Relaxed surfaces of Ni5Pd7 (C2/m)

Miller indices refer to the conventional cell with roughly a = 13.7 Å, b = 2.7 Å, c = 10.9 Å, beta = 126.5°. A slab's termination, or an adsorbate's site, needn't be the most stable one. Unless it was free, the lattice is the bulk crystal's, which may come from another functional.

A (31-4) slab (30 Ni and 42 Pd atoms, net moment 41.9 μB), relaxed in r2SCAN:
72
Lattice="7.9286 0 0 3.0841 10.6134 0 0 0 24.0309" pbc="T T F"
Pd 6.883 1.052 7.185
Pd 3.961 1.474 7.192
Pd 6.806 3.864 7.205
Pd 6.984 6.57 7.204
Ni 9.513 9.042 7.221
Pd 7.009 9.29 7.161
Pd 4.091 9.507 7.186
Ni 1.444 1.423 7.346
Pd 1.665 4.03 7.335
Ni 4.153 4.066 7.443
Ni 4.064 6.546 7.462
Ni 9.52 6.596 7.518
Ni 8.141 7.858 9.035
Pd 5.55 7.979 9.047
Pd 2.572 0.11 9.13
Pd 5.453 2.58 9.141
Ni 8.123 5.224 9.14
Pd 5.515 5.282 9.114
Pd 2.818 8.067 9.14
Pd 8.466 10.476 9.123
Ni 7.932 0.054 9.216
Ni 2.804 2.705 9.218
Ni 2.807 5.298 9.23
Pd 8.172 2.671 9.254
Ni 6.795 6.555 10.949
Pd 4.116 3.961 11.05
Pd 4.197 6.633 11.032
Pd 9.332 6.657 10.963
Pd 7.062 9.151 11.042
Pd 4.034 1.299 11.08
Ni 1.421 1.402 11.131
Ni 6.762 3.927 11.059
Ni 1.448 4.003 11.079
Ni 9.599 9.296 11.083
Pd 4.248 9.401 11.075
Pd 6.806 1.29 11.169
Ni 5.403 5.213 12.899
Pd 7.946 5.325 12.862
Ni 8.238 7.933 12.948
Ni 5.376 2.613 12.952
Pd 2.707 2.654 12.981
Ni 7.99 2.688 12.971
Pd 2.789 5.316 12.951
Pd 5.66 7.827 12.956
Pd 2.846 8.078 12.989
Pd 5.71 10.595 12.999
Ni 0.029 0.06 13.082
Pd 8.505 10.572 13.068
Ni 4.017 1.317 14.801
Ni 4.02 3.91 14.813
Pd 6.58 3.944 14.777
Ni 6.82 6.562 14.815
Pd 1.309 1.333 14.917
Ni 6.629 1.391 14.891
Pd 1.371 4.035 14.89
Pd 4.252 6.505 14.901
Pd 9.37 6.753 14.908
Pd 7.089 9.162 14.891
Pd 4.358 9.249 14.984
Ni 9.695 9.371 14.996
Ni 5.232 0.019 16.513
Ni 2.76 0.069 16.568
Ni 2.671 2.549 16.587
Pd 5.159 2.586 16.696
Ni 5.38 5.192 16.685
Pd 7.769 0.046 16.827
Pd 7.947 2.751 16.826
Pd 2.863 5.141 16.839
Pd 7.869 5.563 16.846
Pd 5.817 7.722 16.845
Ni 8.323 8.186 16.81
Pd 2.899 7.939 16.87

A (40-3) slab (20 Ni and 28 Pd atoms, net moment 28.2 μB), relaxed in r2SCAN with the first 19 atoms held:
48
Lattice="2.7167 0 0 1.3583 19.0595 0 0 0 26.268" pbc="T T F"
Ni 2.717 6.422 10.774
Ni 1.358 4.186 10.922
Pd 2.717 1.98 11.353
Pd 2.717 18.654 11.573
Pd 1.358 16.369 11.8
Pd 2.717 14.083 12.028
Pd 1.358 11.698 12.248
Ni 2.717 9.492 12.679
Ni 1.358 7.256 12.827
Pd 2.717 4.989 12.914
Ni 1.358 2.765 13.354
Pd 2.717 0.542 13.793
Ni 2.717 17.334 13.88
Ni 1.358 15.098 14.029
Pd 2.717 12.892 14.46
Pd 1.358 10.507 14.68
Pd 2.717 8.221 14.907
Pd 1.358 5.936 15.135
Pd 2.717 3.551 15.355
Ni 1.358 18.758 7.435
Pd 2.717 16.619 7.529
Ni 1.358 14.466 7.829
Ni 2.717 12.388 7.863
Pd 1.358 10.234 8.186
Pd 2.717 7.858 8.486
Pd 1.358 5.56 8.746
Pd 2.717 3.25 8.93
Pd 1.358 0.896 9.144
Ni 1.358 17.634 9.521
Ni 2.717 15.39 9.747
Pd 1.358 13.078 9.898
Ni 2.717 10.873 10.227
Pd 1.358 8.694 10.707
Ni 1.358 1.349 15.824
Ni 1.358 18.124 15.946
Pd 2.717 15.86 16.002
Ni 1.358 13.687 16.489
Pd 2.717 11.479 16.828
Ni 1.358 9.167 16.959
Ni 2.717 6.912 17.122
Pd 1.358 4.728 17.589
Pd 2.717 2.32 17.783
Pd 2.717 19.028 17.964
Pd 1.358 16.704 18.222
Pd 2.717 14.297 18.531
Ni 2.717 10.003 18.905
Ni 1.358 12.099 18.87
Pd 1.358 7.809 19.064

A (100) slab (10 Ni and 14 Pd atoms, net moment 14.2 μB), relaxed in r2SCAN:
24
Lattice="2.7167 0 0 0 10.7627 0 0 0 23.5345" pbc="T T F"
Pd 0 10.758 7.106
Pd 0 5.25 7.348
Pd 0 8.027 7.28
Ni 0 2.715 7.366
Pd 1.358 1.327 9.009
Ni 1.358 6.772 8.993
Ni 1.358 9.54 8.956
Ni 1.358 3.98 9.064
Pd 0 5.446 10.725
Pd 0 8.265 10.714
Ni 0 0.041 10.889
Pd 0 2.696 10.88
Ni 1.358 9.49 12.646
Pd 1.358 6.835 12.655
Pd 1.358 1.266 12.821
Pd 1.358 4.085 12.81
Ni 0 2.758 14.542
Ni 0 5.55 14.47
Pd 0 8.204 14.526
Ni 0 10.753 14.579
Pd 1.358 4.281 16.186
Ni 1.358 6.815 16.168
Pd 1.358 1.504 16.254
Pd 1.358 9.535 16.429

A (31-2) slab (25 Ni and 35 Pd atoms, net moment 35 μB), relaxed in r2SCAN:
60
Lattice="7.9286 0 0 0.2915 8.8197 0 0 0 25.747" pbc="T T F"
Pd 4.02 2.018 7.248
Pd 6.769 2.101 7.355
Ni 1.314 2.222 7.5
Pd 1.438 8.594 8.19
Pd 2.743 4.086 8.291
Pd 4.353 8.247 8.314
Ni 6.851 8.537 8.326
Ni 5.305 3.988 8.485
Ni 7.891 4.057 8.496
Pd 6.503 6.119 9.184
Pd 1.367 6.093 9.262
Ni 3.959 5.961 9.401
Pd 2.66 1.598 9.51
Pd 5.353 1.619 9.609
Ni 7.916 1.714 9.571
Pd 7.964 8.169 10.51
Pd 1.344 3.665 10.6
Ni 3.983 3.676 10.616
Ni 6.523 3.673 10.615
Pd 2.862 7.953 10.592
Ni 5.405 8.079 10.595
Ni 2.606 5.614 11.592
Pd 5.2 5.72 11.604
Pd 7.918 5.702 11.628
Pd 1.228 1.256 11.783
Ni 6.543 1.364 11.844
Pd 3.999 1.291 11.902
Ni 5.188 3.317 12.845
Pd 6.579 7.814 12.834
Ni 2.583 3.269 12.902
Pd 7.85 3.293 12.873
Pd 1.483 7.592 12.913
Ni 4.031 7.703 12.873
Pd 3.772 5.295 13.845
Ni 1.228 5.223 13.903
Pd 6.543 5.33 13.964
Pd 2.571 0.866 14.143
Pd 7.781 0.884 14.119
Ni 5.165 0.972 14.155
Ni 1.248 2.913 15.132
Ni 3.788 2.91 15.131
Pd 6.427 2.922 15.147
Pd 8.027 7.237 15.237
Ni 2.658 7.327 15.152
Pd 5.201 7.453 15.155
Pd 2.418 4.967 16.138
Ni 7.784 4.872 16.176
Pd 5.111 4.988 16.237
Ni 3.812 0.626 16.346
Pd 6.404 0.493 16.485
Pd 1.268 0.467 16.563
Ni 7.809 2.529 17.251
Ni 2.466 2.599 17.262
Ni 1.211 6.869 17.421
Pd 3.71 7.159 17.433
Pd 5.028 2.5 17.456
Pd 6.624 6.812 17.557
Ni 6.457 4.364 18.247
Pd 1.002 4.485 18.392
Pd 3.751 4.568 18.499

A (11-2) slab (25 Ni and 35 Pd atoms, net moment 34.2 μB), relaxed in r2SCAN:
60
Lattice="6.9356 0 0 0.3332 9.6189 0 0 0 26.2214" pbc="T T F"
Pd 2.32 0.456 7.53
Ni 2.138 3.001 7.569
Pd 3.191 7.38 7.869
Pd 6.693 2.646 7.999
Ni 6.165 5.145 7.953
Pd 3.709 4.773 8.251
Ni 0.023 0.085 8.413
Pd 4.172 2.127 8.62
Pd 0.544 7.132 8.637
Pd 4.936 9.114 8.971
Ni 1.106 4.416 9.243
Ni 5.07 6.596 9.469
Ni 1.618 1.887 9.581
Pd 2.196 8.936 9.923
Ni 5.636 4.042 9.963
Pd 2.641 6.246 10.255
Pd 6.134 1.484 10.416
Pd 3.133 3.637 10.676
Ni 6.716 8.522 10.713
Pd 3.553 1.049 11.106
Pd 6.953 5.957 11.065
Ni 0.588 3.31 11.515
Pd 4.349 8.015 11.48
Ni 4.569 5.422 11.84
Ni 1.09 0.781 11.981
Ni 5.069 2.882 12.328
Pd 1.643 7.833 12.328
Pd 2.122 5.142 12.671
Pd 5.645 0.338 12.797
Pd 2.57 2.544 13.111
Ni 6.205 7.354 13.111
Pd 6.431 4.751 13.425
Pd 3.351 9.565 13.55
Ni 7.007 2.207 13.894
Pd 3.831 6.875 13.893
Ni 4.05 4.308 14.241
Ni 0.905 9.286 14.382
Ni 4.553 1.779 14.707
Pd 1.124 6.693 14.742
Pd 1.587 4.04 15.115
Pd 5.456 8.751 15.156
Pd 2.007 1.452 15.545
Ni 5.693 6.186 15.508
Pd 5.942 3.605 15.805
Pd 2.833 8.462 15.966
Ni 6.44 1.047 16.258
Pd 3.278 5.772 16.298
Ni 3.523 3.202 16.64
Ni 0.404 8.112 16.753
Ni 4.034 0.673 16.978
Pd 0.537 5.594 17.251
Pd 0.968 2.962 17.601
Pd 4.93 7.575 17.584
Ni 5.117 5.004 17.808
Pd 1.431 0.316 17.97
Pd 5.383 2.443 18.222
Ni 6.244 9.563 18.268
Pd 2.283 7.327 18.353
Ni 3.002 2.088 18.653
Pd 2.82 4.633 18.691

A (31-3) slab (25 Ni and 35 Pd atoms, net moment 34.9 μB), relaxed in r2SCAN with the first 24 atoms held:
60
Lattice="7.9286 0 0 1.6878 9.4755 0 0 0 24.4376" pbc="T T F"
Pd 2.832 8.668 10.335
Pd 5.68 8.443 10.373
Ni 8.22 8.556 10.354
Ni 5.413 5.869 10.817
Pd 7.953 5.963 10.79
Pd 2.793 5.968 10.874
Ni 5.379 3.32 11.423
Pd 2.714 3.358 11.425
Ni 7.977 3.397 11.427
Pd 2.634 0.749 11.975
Ni 7.943 0.848 12.033
Pd 5.403 0.753 12.059
Pd 4.284 7.524 12.514
Ni 6.824 7.636 12.495
Pd 1.435 7.749 12.477
Pd 6.557 5.044 12.931
Ni 4.017 4.949 12.958
Pd 1.397 5.048 13.015
Pd 1.318 2.439 13.566
Ni 3.983 2.4 13.564
Ni 6.581 2.477 13.568
Pd 2.926 9.304 14.117
Pd 5.695 9.309 14.201
Ni 8.234 9.404 14.174
Pd 5.639 5.111 7.239
Ni 2.627 5.113 7.541
Ni 8.145 5.15 7.569
Pd 5.384 2.465 7.676
Pd 8.142 2.631 7.73
Ni 2.712 2.694 7.982
Pd 2.522 0.157 8.165
Pd 7.135 9.243 8.2
Ni 7.938 0.109 8.305
Pd 4.18 6.912 8.638
Pd 1.417 7.052 8.592
Ni 6.752 6.774 8.714
Pd 4.151 4.26 9.314
Ni 1.366 4.232 9.426
Ni 6.752 4.222 9.354
Pd 4.048 1.619 9.83
Ni 1.402 1.742 9.875
Pd 6.774 1.685 9.924
Ni 5.44 6.689 14.579
Pd 7.975 6.843 14.635
Pd 2.875 6.608 14.657
Pd 5.19 4.093 15.047
Ni 2.631 4.059 15.073
Pd 7.899 4.161 15.138
Ni 2.613 1.478 15.621
Ni 5.24 1.565 15.678
Pd 7.826 1.487 15.751
Ni 6.94 8.623 16.226
Pd 4.412 8.208 16.324
Pd 1.522 8.372 16.297
Ni 3.965 5.686 16.686
Pd 1.453 5.671 16.82
Pd 6.461 6.048 16.763
Ni 1.28 3.122 17.002
Pd 3.769 3.145 17.139
Pd 6.546 3.272 17.259

A (31-1) slab (25 Ni and 35 Pd atoms, net moment 35.3 μB), relaxed in r2SCAN with the first 24 atoms held:
60
Lattice="7.9286 0 0 -1.1048 8.7551 0 0 0 25.3403" pbc="T T F"
Pd 2.368 7.443 10.508
Ni -0.172 7.374 10.577
Pd 5.137 7.488 10.578
Pd 4.884 1.07 11.105
Pd 7.732 0.892 11.248
Ni 2.344 0.981 11.177
Pd 6.374 3.229 11.775
Pd 1.214 3.275 11.846
Ni 3.754 3.344 11.776
Ni 2.392 5.516 12.318
Pd 5.057 5.481 12.335
Ni -0.206 5.447 12.352
Pd 0.972 7.688 12.825
Ni 6.361 7.619 12.894
Pd 3.74 7.733 12.896
Pd 3.487 1.316 13.423
Ni 0.947 1.226 13.494
Pd 6.336 1.137 13.565
Pd 4.978 3.475 14.092
Ni 2.358 3.589 14.094
Pd -0.182 3.52 14.163
Ni 0.996 5.761 14.636
Pd 3.661 5.727 14.653
Ni 6.326 5.692 14.67
Pd 1.235 2.815 7.184
Pd 4.013 2.84 7.288
Ni 6.492 3.014 7.374
Pd -0.042 5.077 7.701
Ni 2.537 4.947 7.906
Ni 5.143 5.025 7.877
Pd 3.766 7.167 8.208
Pd 6.53 7.266 8.236
Ni 1.216 7.171 8.336
Pd 6.229 0.819 8.654
Ni 3.688 0.695 8.846
Pd 1.183 0.643 8.867
Pd -0.142 2.968 9.488
Ni 5.133 3.077 9.522
Pd 2.597 2.933 9.568
Pd 6.473 5.244 10.035
Ni 3.75 5.264 10.047
Ni 1.186 5.198 10.06
Pd -0.4 7.938 15.121
Ni 4.986 7.905 15.197
Pd 2.337 7.977 15.203
Pd 2.098 1.59 15.747
Pd 4.901 1.428 15.822
Ni 7.487 1.467 15.795
Ni 1.016 3.857 16.372
Pd 3.604 3.757 16.505
Pd 6.388 3.763 16.577
Ni -0.328 6.003 16.808
Ni 4.967 5.991 16.838
Pd 2.265 5.963 17.014
Ni 3.599 8.121 17.43
Pd 6.147 8.148 17.449
Pd 0.927 8.2 17.539
Ni 6.063 1.552 17.97
Pd 0.636 1.878 18.002
Pd 3.556 1.572 18.13

A (111) slab (25 Ni and 35 Pd atoms, net moment 34.9 μB), relaxed in r2SCAN with the first 22 atoms held:
60
Lattice="6.9356 0 0 -1.2629 9.5414 0 0 0 26.2179" pbc="T T F"
Pd 2.48 5.018 11.017
Pd 1.506 7.495 11.211
Pd 1.796 0.431 11.406
Pd 0.776 2.984 11.556
Ni 0.016 5.487 11.785
Ni -1.008 7.89 12.002
Pd 6.098 0.748 12.205
Ni 5.339 3.269 12.427
Pd 4.58 5.791 12.648
Ni 3.489 8.191 12.851
Ni 3.727 1.051 13.068
Pd 2.968 3.555 13.298
Pd 1.948 6.108 13.447
Pd 0.974 8.585 13.642
Pd 1.264 1.521 13.837
Pd 0.244 4.074 13.986
Ni -0.516 6.577 14.216
Ni 5.395 8.979 14.433
Pd 5.566 1.838 14.636
Ni 4.807 4.359 14.857
Pd 4.048 6.881 15.079
Ni 2.957 9.281 15.282
Pd 5.854 8.039 7.467
Ni -0.166 5.67 7.601
Ni 6.304 0.944 7.758
Pd 5.712 3.429 7.865
Ni 4.511 6.084 8.234
Ni 3.509 8.483 8.345
Pd 3.957 1.41 8.398
Pd 3.037 3.986 8.532
Pd 2.013 6.448 8.687
Pd 1.057 8.906 8.898
Pd 1.318 1.912 9.02
Ni 0.587 4.371 9.43
Ni -0.498 6.814 9.694
Pd 5.405 9.18 9.854
Ni 5.845 2.117 10.004
Pd 5.115 4.636 10.249
Ni 3.988 7.112 10.472
Ni 2.97 9.529 10.621
Pd 3.452 2.479 10.86
Ni 3.2 2.167 15.481
Pd 2.421 4.667 15.711
Pd 1.432 7.21 15.878
Pd 1.691 0.133 16.074
Pd 0.705 2.618 16.261
Pd -0.299 5.173 16.414
Ni 5.898 7.672 16.66
Ni 6.087 0.519 16.805
Pd 5.044 2.95 17.107
Ni 4.259 5.409 17.294
Ni 3.68 0.827 17.571
Pd 3.492 7.932 17.575
Ni 2.656 3.279 17.848
Pd 1.888 5.759 18.156
Pd 0.977 8.31 18.35
Pd 1.254 1.251 18.494
Pd 0.253 3.716 18.688
Ni 5.495 8.766 18.694
Pd 6.072 6.286 18.796
